Relaxed surfaces of Co2NiCuAl6 (P3m1)

Miller indices refer to the conventional cell with roughly a = 4.0 Å, c = 9.8 Å. A slab's termination, or an adsorbate's site, needn't be the most stable one. Unless it was free, the lattice is the bulk crystal's, which may come from another functional.

A (10-10) slab (18 Al, 6 Co, 3 Cu and 3 Ni atoms), relaxed in r2SCAN with the first 16 atoms held:
30
Lattice="4.0127 0 0 0 9.7854 0 0 0 23.4069" pbc="T T F"
Al 0 5.353 5.848
Al 0 0.377 5.918
Al 2.006 3.09 6.88
Co 2.006 0.674 6.983
Co 2.006 5.531 6.954
Al 2.006 8.012 6.98
Cu 0 4.16 8.12
Ni 0 9.043 8.123
Al 0 1.677 8.199
Al 0 6.637 8.185
Al 2.006 0.034 9.295
Al 2.006 5.113 9.295
Co 0 0.691 10.453
Al 0 3.108 10.453
Co 0 5.555 10.453
Al 0 8.039 10.453
Cu 2.006 4.155 11.627
Al 2.006 6.631 11.638
Ni 2.006 9.048 11.603
Al 2.006 1.655 11.651
Al 0 0.016 12.719
Al 0 5.116 12.738
Al 2.006 8.064 13.946
Co 2.006 0.697 13.981
Al 2.006 3.145 14.001
Co 2.006 5.581 14.006
Al 0 1.655 14.895
Al 0 6.638 14.944
Ni 0 9.047 14.91
Cu 0 4.184 14.981

A (10-10) slab with H added as an adsorbate (36 Al, 12 Co, 6 Cu, 1 H and 6 Ni atoms), relaxed in r2SCAN with the first 32 atoms held:
61
Lattice="8.0254 0 0 0 9.7854 0 0 0 23.4069" pbc="T T F"
Al 0 5.353 5.848
Al 4.013 5.353 5.848
Al 0 0.377 5.918
Al 4.013 0.377 5.918
Al 2.006 3.09 6.88
Al 6.019 3.09 6.88
Co 2.006 0.674 6.983
Co 6.019 0.674 6.983
Co 2.006 5.531 6.954
Co 6.019 5.531 6.954
Al 2.006 8.012 6.98
Al 6.019 8.012 6.98
Cu 0 4.16 8.12
Cu 4.013 4.16 8.12
Ni 0 9.043 8.123
Ni 4.013 9.043 8.123
Al 0 1.677 8.199
Al 4.013 1.677 8.199
Al 0 6.637 8.185
Al 4.013 6.637 8.185
Al 2.006 0.034 9.295
Al 6.019 0.034 9.295
Al 2.006 5.113 9.295
Al 6.019 5.113 9.295
Co 0 0.691 10.453
Co 4.013 0.691 10.453
Al 0 3.108 10.453
Al 4.013 3.108 10.453
Co 0 5.555 10.453
Co 4.013 5.555 10.453
Al 0 8.039 10.453
Al 4.013 8.039 10.453
Al 6.022 1.656 11.647
Cu 2.006 4.147 11.639
Cu 6.016 4.158 11.621
Al 2.007 6.622 11.627
Al 6.017 6.636 11.644
Ni 2.006 9.047 11.612
Ni 6.024 9.048 11.601
Al 2.006 1.649 11.662
Al 0.005 0.012 12.723
Al 4.019 0.002 12.713
Al 4.007 5.124 12.742
Al 8.023 5.116 12.741
Al 1.988 8.037 13.919
Co 6.02 0.706 13.962
Al 2.005 3.148 14.016
Al 6.025 3.155 13.987
Co 1.995 5.585 14.011
Co 6.013 5.581 13.993
Al 5.993 8.074 13.966
Co 2.014 0.673 14.051
Al 4.043 1.672 14.87
Al 8.006 1.664 14.875
Al 4.012 6.638 14.944
Ni 7.998 9.039 14.917
Ni 3.971 9.058 14.925
Cu 4.017 4.18 14.984
Cu 8.02 4.181 14.985
Al 7.997 6.632 14.951
H 2.701 0.282 15.47

A (10-10) slab with H added as an adsorbate (36 Al, 12 Co, 6 Cu, 1 H and 6 Ni atoms), relaxed in r2SCAN with the first 36 atoms held:
61
Lattice="8.0254 0 0 0 9.7854 0 0 0 23.4069" pbc="T T F"
Cu 0 4.173 5.941
Cu 4.013 4.173 5.941
Al 0 1.65 6.018
Al 4.013 1.65 6.018
Al 0 6.631 5.965
Al 4.013 6.631 5.965
Ni 0 9.041 6
Ni 4.013 9.041 6
Co 2.006 0.692 6.935
Co 6.019 0.692 6.935
Al 2.006 3.134 6.931
Al 6.019 3.134 6.931
Co 2.006 5.575 6.907
Co 6.019 5.575 6.907
Al 2.006 8.055 6.968
Al 6.019 8.055 6.968
Al 0 0.019 8.19
Al 4.013 0.019 8.19
Al 0 5.122 8.174
Al 4.013 5.122 8.174
Al 2.006 1.643 9.295
Al 6.019 1.643 9.295
Cu 2.006 4.161 9.295
Cu 6.019 4.161 9.295
Al 2.006 6.629 9.295
Al 6.019 6.629 9.295
Ni 2.006 9.042 9.295
Ni 6.019 9.042 9.295
Co 0 0.691 10.453
Co 4.013 0.691 10.453
Al 0 3.108 10.453
Al 4.013 3.108 10.453
Co 0 5.555 10.453
Co 4.013 5.555 10.453
Al 0 8.039 10.453
Al 4.013 8.039 10.453
Al 2.008 0.034 11.643
Al 6.014 0 11.625
Al 2.007 5.091 11.632
Al 6.022 5.081 11.637
Al 4.035 1.658 12.719
Al 7.995 1.654 12.703
Al 0.002 6.616 12.717
Al 4.011 6.62 12.719
Cu 0.004 4.134 12.803
Cu 4.018 4.142 12.795
Ni 0.012 9.022 12.78
Ni 3.997 9.029 12.794
Co 6.026 0.654 13.937
Al 2.022 3.101 13.939
Al 2.006 7.98 13.923
Al 6.018 7.98 13.924
Co 2.008 0.677 14.048
Al 6.02 3.076 14.04
Co 2.007 5.516 13.967
Co 6.02 5.509 13.966
Al 7.99 0.229 14.977
Al 4.06 0.261 14.986
Al 4.014 5.344 15.071
Al 0 5.35 15.073
H 1.587 1.495 15.266

A (10-10) slab with CH3 added as an adsorbate (36 Al, 1 C, 12 Co, 6 Cu, 3 H and 6 Ni atoms), relaxed in r2SCAN with the first 36 atoms held:
64
Lattice="8.0254 0 0 0 9.7854 0 0 0 23.4069" pbc="T T F"
Cu 0 4.173 5.941
Cu 4.013 4.173 5.941
Al 0 1.65 6.018
Al 4.013 1.65 6.018
Al 0 6.631 5.965
Al 4.013 6.631 5.965
Ni 0 9.041 6
Ni 4.013 9.041 6
Co 2.006 0.692 6.935
Co 6.019 0.692 6.935
Al 2.006 3.134 6.931
Al 6.019 3.134 6.931
Co 2.006 5.575 6.907
Co 6.019 5.575 6.907
Al 2.006 8.055 6.968
Al 6.019 8.055 6.968
Al 0 0.019 8.19
Al 4.013 0.019 8.19
Al 0 5.122 8.174
Al 4.013 5.122 8.174
Al 2.006 1.643 9.295
Al 6.019 1.643 9.295
Cu 2.006 4.161 9.295
Cu 6.019 4.161 9.295
Al 2.006 6.629 9.295
Al 6.019 6.629 9.295
Ni 2.006 9.042 9.295
Ni 6.019 9.042 9.295
Co 0 0.691 10.453
Co 4.013 0.691 10.453
Al 0 3.108 10.453
Al 4.013 3.108 10.453
Co 0 5.555 10.453
Co 4.013 5.555 10.453
Al 0 8.039 10.453
Al 4.013 8.039 10.453
Al 2.006 5.084 11.636
Al 6.02 5.084 11.636
Al 1.996 9.762 11.598
Al 6.029 9.762 11.598
Al 4.013 1.673 12.684
Al 0 6.632 12.725
Al 4.013 6.628 12.715
Al 0 1.668 12.77
Cu 0 4.157 12.797
Cu 4.013 4.156 12.796
Ni 4.013 9.03 12.774
Ni 0 9.045 12.86
Co 2.005 0.679 13.854
Co 6.02 0.679 13.854
Al 2.013 8.005 13.916
Al 6.012 8.005 13.916
Al 2.016 3.086 14.03
Al 6.009 3.086 14.03
Co 2.008 5.525 13.966
Co 6.018 5.525 13.966
Al 4.013 0.405 14.95
Al 0 0.345 15.147
Al 0 5.347 15.069
Al 4.013 5.353 15.07
C 0 0.153 17.107
H 0.887 9.408 17.46
H 7.139 9.408 17.46
H 0 1.14 17.577

A (10-10) slab with CH3 added as an adsorbate (36 Al, 1 C, 12 Co, 6 Cu, 3 H and 6 Ni atoms), relaxed in r2SCAN with the first 32 atoms held:
64
Lattice="8.0254 0 0 0 9.7854 0 0 0 23.4069" pbc="T T F"
Al 0 5.353 5.848
Al 4.013 5.353 5.848
Al 0 0.377 5.918
Al 4.013 0.377 5.918
Al 2.006 3.09 6.88
Al 6.019 3.09 6.88
Co 2.006 0.674 6.983
Co 6.019 0.674 6.983
Co 2.006 5.531 6.954
Co 6.019 5.531 6.954
Al 2.006 8.012 6.98
Al 6.019 8.012 6.98
Cu 0 4.16 8.12
Cu 4.013 4.16 8.12
Ni 0 9.043 8.123
Ni 4.013 9.043 8.123
Al 0 1.677 8.199
Al 4.013 1.677 8.199
Al 0 6.637 8.185
Al 4.013 6.637 8.185
Al 2.006 0.034 9.295
Al 6.019 0.034 9.295
Al 2.006 5.113 9.295
Al 6.019 5.113 9.295
Co 0 0.691 10.453
Co 4.013 0.691 10.453
Al 0 3.108 10.453
Al 4.013 3.108 10.453
Co 0 5.555 10.453
Co 4.013 5.555 10.453
Al 0 8.039 10.453
Al 4.013 8.039 10.453
Cu 2.001 4.159 11.631
Cu 6.024 4.159 11.631
Al 2.016 6.63 11.62
Al 6.009 6.63 11.62
Ni 2.002 9.045 11.595
Ni 6.023 9.045 11.595
Al 1.997 1.652 11.652
Al 6.028 1.652 11.652
Al 4.012 0.019 12.71
Al 4.012 5.121 12.744
Al 0 9.76 12.747
Al 0 5.173 12.755
Al 2.004 8.055 13.92
Al 6.02 8.055 13.919
Co 2.012 0.684 13.962
Co 6.013 0.684 13.962
Al 2.011 3.144 13.994
Al 6.014 3.144 13.994
Co 1.995 5.598 13.998
Co 6.03 5.597 13.998
Al 0 1.643 14.85
Al 4.012 1.651 14.893
Ni 4.012 9.04 14.905
Cu 0 4.17 14.968
Cu 4.012 4.181 14.978
Al 4.012 6.636 14.951
Ni -0.001 9.014 15.047
Al 8.023 6.617 15.097
C 8.019 7.826 16.802
H 0.022 8.917 16.995
H 0.878 7.42 17.298
H 7.113 7.463 17.292

A (0001) slab (6 Al, 2 Co, 1 Cu and 1 Ni atoms), relaxed in r2SCAN with the first 5 atoms held:
10
Lattice="4.0127 0 0 -2.0063 3.4751 0 0 0 22.5156" pbc="T T F"
Al 0 2.317 5.902
Ni 2.006 1.158 6.789
Al 0 0 7.556
Co 0 2.317 8.257
Al 2.006 1.158 9.209
Al 0 2.317 10.686
Cu 2.006 1.158 11.688
Al 0 0 12.753
Co 0 2.317 13.114
Al 2.006 1.158 14.133

A (0001) slab with H added as an adsorbate (18 Al, 6 Co, 3 Cu, 1 H and 3 Ni atoms), relaxed in r2SCAN with the first 15 atoms held:
31
Lattice="0 6.9502 0 -6.019 3.4751 0 0 0 22.5156" pbc="T T F"
Al -2.006 1.158 5.861
Al -4.013 4.633 5.861
Al 0 4.633 5.861
Co -4.013 2.317 6.891
Co 0 2.317 6.891
Co -2.006 5.792 6.891
Al 0 0 7.247
Al -2.006 3.475 7.247
Al -4.013 6.95 7.247
Cu -2.006 1.158 8.288
Cu -4.013 4.633 8.288
Cu 0 4.633 8.288
Al -4.013 2.317 9.342
Al 0 2.317 9.342
Al -2.006 5.792 9.342
Al -4.013 4.633 10.843
Al -0.002 4.639 10.832
Al -2.003 8.104 10.832
Co -4.02 2.329 11.731
Co -6.012 5.779 11.731
Co -2.01 5.79 11.726
Al -2.013 3.471 12.373
Al -4.02 6.947 12.373
Al -0.002 6.949 12.439
Ni -0.016 4.628 13.23
Ni -2.019 8.097 13.23
Ni -4.022 4.628 13.309
Al -0.103 2.37 14.07
Al -1.975 5.81 14.077
Al -4.018 9.151 14.07
H -3.525 4.915 14.751

A (0001) slab with H added as an adsorbate (18 Al, 6 Co, 3 Cu, 1 H and 3 Ni atoms), relaxed in r2SCAN with the first 15 atoms held:
31
Lattice="0 6.9502 0 -6.019 3.4751 0 0 0 22.5156" pbc="T T F"
Al -4.013 2.317 5.902
Al 0 2.317 5.902
Al -2.006 5.792 5.902
Ni -2.006 1.158 6.789
Ni -4.013 4.633 6.789
Ni 0 4.633 6.789
Al 0 0 7.556
Al -2.006 3.475 7.556
Al -4.013 6.95 7.556
Co -4.013 2.317 8.257
Co 0 2.317 8.257
Co -2.006 5.792 8.257
Al -2.006 1.158 9.209
Al -4.013 4.633 9.209
Al 0 4.633 9.209
Al -4.012 2.322 10.678
Al -6.018 5.791 10.676
Al -2.006 5.791 10.676
Cu -4.012 4.637 11.695
Cu -5.996 8.106 11.693
Cu -2.028 8.106 11.693
Al -2.006 3.464 12.681
Al -6.018 10.414 12.681
Al -4.012 6.965 12.789
Co -6.016 5.781 13.128
Co -2.007 5.781 13.128
Co -4.012 2.329 13.228
Al -1.922 1.121 14.106
Al -0.083 4.596 14.106
Al -4.012 4.679 14.107
H -4.01 2.842 14.69

A (0001) slab with CH3 added as an adsorbate (18 Al, 1 C, 6 Co, 3 Cu, 3 H and 3 Ni atoms), relaxed in r2SCAN with the first 15 atoms held:
34
Lattice="0 6.9502 0 -6.019 3.4751 0 0 0 22.5156" pbc="T T F"
Al -2.006 1.158 5.861
Al -4.013 4.633 5.861
Al 0 4.633 5.861
Co -4.013 2.317 6.891
Co 0 2.317 6.891
Co -2.006 5.792 6.891
Al 0 0 7.247
Al -2.006 3.475 7.247
Al -4.013 6.95 7.247
Cu -2.006 1.158 8.288
Cu -4.013 4.633 8.288
Cu 0 4.633 8.288
Al -4.013 2.317 9.342
Al 0 2.317 9.342
Al -2.006 5.792 9.342
Al -4.008 4.631 10.82
Al 0 4.638 10.82
Al -2.011 8.106 10.82
Co -4.013 2.317 11.711
Co -2.006 5.792 11.711
Co 0 2.317 11.833
Al 0 0.01 12.462
Al -1.997 3.47 12.462
Al -4.022 6.945 12.462
Ni -3.991 4.621 13.177
Ni 0 4.658 13.177
Ni -2.028 8.096 13.177
Al -4.013 2.317 14.064
Al -2.006 5.792 14.064
Al 0 2.317 14.284
C 0 2.317 16.251
H -0.035 1.297 16.64
H -0.866 2.857 16.64
H -5.118 6.271 16.64

A (0001) slab with CH3 added as an adsorbate (18 Al, 1 C, 6 Co, 3 Cu, 3 H and 3 Ni atoms), relaxed in r2SCAN with the first 15 atoms held:
34
Lattice="0 6.9502 0 -6.019 3.4751 0 0 0 22.5156" pbc="T T F"
Al -4.013 2.317 5.902
Al 0 2.317 5.902
Al -2.006 5.792 5.902
Ni -2.006 1.158 6.789
Ni -4.013 4.633 6.789
Ni 0 4.633 6.789
Al 0 0 7.556
Al -2.006 3.475 7.556
Al -4.013 6.95 7.556
Co -4.013 2.317 8.257
Co 0 2.317 8.257
Co -2.006 5.792 8.257
Al -2.006 1.158 9.209
Al -4.013 4.633 9.209
Al 0 4.633 9.209
Al -4.013 2.323 10.689
Al -6.014 5.789 10.689
Al -2.012 5.789 10.689
Cu -2.006 1.158 11.683
Cu 0 4.633 11.683
Cu -4.013 4.633 11.791
Al -6.001 3.485 12.782
Al -2.024 3.485 12.782
Al -4.013 6.93 12.782
Co -0.021 2.329 13.083
Co -1.986 5.804 13.083
Co -4.013 9.243 13.083
Al -2.006 1.158 14.123
Al 0 4.633 14.123
Al -4.013 4.633 14.367
C -4.013 4.633 16.335
H -4.907 4.142 16.726
H -3.14 4.105 16.726
H -3.992 5.653 16.726
